Relaxed structures: F-43m BeSe(110) on F-43m BN(110)

1 cell of BeSe(110) on 2 of BN(110), with [1-10] along [001]; the film is strained by −1.0% and −1.0% in the plane and +0.6% along its normal. The learned potential PET-MAD placed the film on the substrate, for up to three pairs of terminations. DFT then relaxed up to 6 Å on each side of the interface, with the rest of the substrate held and the rest of the film rigid, and the same atoms of each slab alone.

The interface (22 B, 10 Be, 22 N and 10 Se atoms), relaxed in r2SCAN+rVV10:
64
Lattice="0 3.6106 0 -5.1061 0 0 0 0 44.8" pbc="T T F"
N -3.83 2.765 6.88
N -1.277 2.765 6.88
B -2.554 3.421 7.1
B 0 3.421 7.1
N -2.553 0.923 8.121
N 0 0.923 8.121
B -3.83 1.801 8.103
B -1.277 1.801 8.103
N -3.83 2.706 9.428
N -1.277 2.706 9.428
B -2.553 3.607 9.444
B 0 3.607 9.444
N -2.553 0.903 10.697
N 0 0.903 10.697
B -3.83 1.805 10.697
B -1.276 1.805 10.697
B -2.553 0 11.973
B 0 0 11.973
N -3.83 2.708 11.973
N -1.276 2.708 11.973
N -2.553 0.903 13.25
N 0 0.903 13.25
B -3.83 1.805 13.25
B -1.276 1.805 13.25
B -2.553 0 14.526
B 0 0 14.526
N -3.83 2.708 14.526
N -1.276 2.708 14.526
N -2.553 0.903 15.803
N 0 0.903 15.803
B -3.83 1.805 15.803
B -1.276 1.805 15.803
B -2.554 0 17.082
N -3.828 2.705 17.063
N -1.277 2.705 17.083
B -5.104 3.598 17.052
N -2.551 0.919 18.381
N -0.003 0.914 18.36
B -3.824 1.803 18.383
B -1.282 1.79 18.386
B -5.08 3.425 19.365
N -3.854 2.739 19.581
N -1.249 2.749 19.644
B -2.597 3.546 19.593
Be -1.294 2.457 21.351
Se -2.48 0.694 21.576
Se -5.072 2.462 23.175
Be -3.85 0.655 23.27
Se -2.525 0.665 25.045
Be -1.244 2.471 25.01
Be -3.8 0.665 26.853
Se -5.084 2.472 26.853
Se -2.531 0.666 28.687
Be -1.247 2.47 28.686
Be -3.8 0.665 30.52
Se -5.084 2.472 30.52
Se -2.531 0.666 32.354
Be -1.247 2.47 32.353
Be -3.807 0.665 34.16
Se -5.094 2.47 34.186
Se -2.53 0.664 35.995
Be -1.238 2.469 36.064
Be -4.172 0.662 37.406
Se -0.071 2.468 37.959

The strained slab of F-43m BeSe(110) alone (10 Be and 10 Se atoms), relaxed in r2SCAN+rVV10:
20
Lattice="0 3.6106 0 -5.1061 0 0 0 0 30.24" pbc="T T F"
Se -2.605 0.67 6.754
Be -1.591 2.475 7.304
Be -3.782 0.67 8.646
Se -5.072 2.475 8.724
Se -2.533 0.67 10.531
Be -1.243 2.475 10.56
Be -3.789 0.669 12.37
Se -5.073 2.476 12.37
Se -2.52 0.67 14.204
Be -1.236 2.474 14.204
Be -3.789 0.669 16.037
Se -5.073 2.476 16.037
Se -2.52 0.67 17.871
Be -1.236 2.474 17.871
Be -3.796 0.669 19.677
Se -5.083 2.474 19.703
Se -2.519 0.668 21.513
Be -1.227 2.473 21.581
Be -4.161 0.666 22.923
Se -0.06 2.471 23.476
